Relaxed crystal structures

Cs2Mg(OCN)4 (I-42m), relaxed in r2SCAN:
{"group": "I-42m", "cell": {"a": 8.307, "c": 15.429}, "sites": [["Cs", "4d", 0, 0.5, 0.25], ["Mg", "2a", 0, 0, 0], ["C", "8i", 0.2061, 0.2061, 0.1335], ["O", "8i", 0.2253, 0.2253, 0.6919], ["N", "8i", 0.1388, 0.1388, 0.0767]]}

MgAl6SiC4O4 (F-43m), relaxed in r2SCAN:
{"group": "F-43m", "cell": {"a": 8.926}, "sites": [["Mg", "4a", 0, 0, 0], ["Si", "4b", 0.5, 0.5, 0.5], ["Al", "24g", -0.0057, 0.25, 0.25], ["O", "16e", 0.1343, 0.1343, 0.1343], ["C", "16e", 0.6196, 0.6196, 0.6196]]}

MgAl6SiC4O4 (P3m1), relaxed in r2SCAN:
{"group": "P3m1", "cell": {"a": 6.319, "c": 5.141}, "sites": [["Mg", "1b", "1/3", "2/3", 0], ["Si", "1c", "2/3", "1/3", 0.4727], ["Al", "3d", 0.8282, 0.1718, -0.0175], ["Al", "3d", 0.1595, 0.8405, 0.4827], ["O", "1b", "1/3", "2/3", 0.4147], ["O", "3d", 0.1586, 0.8414, 0.8556], ["C", "1c", "2/3", "1/3", 0.8334], ["C", "3d", 0.8284, 0.1716, 0.36]]}

MgAl6C3O4 (R3), relaxed in r2SCAN:
{"group": "R3", "cell": {"a": 8.391, "c": 7.733}, "sites": [["Mg", "3a", 0, 0, 0], ["Al", "9b", 0.1433, 0.432, 0.018], ["Al", "9b", 0.7143, 0.1471, 0.0057], ["O", "3a", 0, 0, 0.2618], ["O", "9b", 0.0525, 0.7963, 0.9243], ["C", "9b", 0.1405, 0.422, 0.2658]]}

MgAl6SiC4O4 (Pm), relaxed in r2SCAN:
{"group": "Pm", "cell": {"a": 5.474, "b": 6.311, "c": 5.142, "beta": 90.22}, "sites": [["Mg", "1a", 0, 0, 0], ["Al", "1b", -0.0019, 0.5, -0.0233], ["Al", "2c", 0.4867, 0.2606, -0.0215], ["Si", "1b", 0.3257, 0.5, 0.4667], ["Al", "1a", 0.3346, 0, 0.4821], ["Al", "2c", 0.816, 0.2603, 0.4787], ["O", "1a", -0.0124, 0, 0.4101], ["O", "1a", 0.3464, 0, 0.8515], ["O", "2c", 0.817, 0.2537, 0.8516], ["C", "1b", 0.3201, 0.5, 0.8279], ["C", "1b", 0.0009, 0.5, 0.355], ["C", "2c", 0.4839, 0.2515, 0.3552]]}

MgAl6Si3C6O4 (C2), relaxed in r2SCAN:
{"group": "C2", "cell": {"a": 9.996, "b": 4.526, "c": 9.715, "beta": 88.05}, "sites": [["Mg", "2a", 0, 0, 0], ["Al", "4c", 0.2054, 0.4987, 0.1032], ["Al", "4c", 0.4051, 0.0066, 0.2107], ["Al", "4c", 0.6108, 0.5082, 0.3116], ["Si", "4c", 0.8029, 0.0254, 0.4005], ["Si", "2b", 0, 0.5305, 0.5], ["O", "4c", 0.0576, 0.2832, 0.1416], ["O", "4c", 0.8424, 0.7298, 0.0466], ["C", "4c", 0.2588, 0.7492, 0.2432], ["C", "4c", 0.4504, 0.2814, 0.3512], ["C", "4c", 0.6527, 0.7946, 0.4556]]}
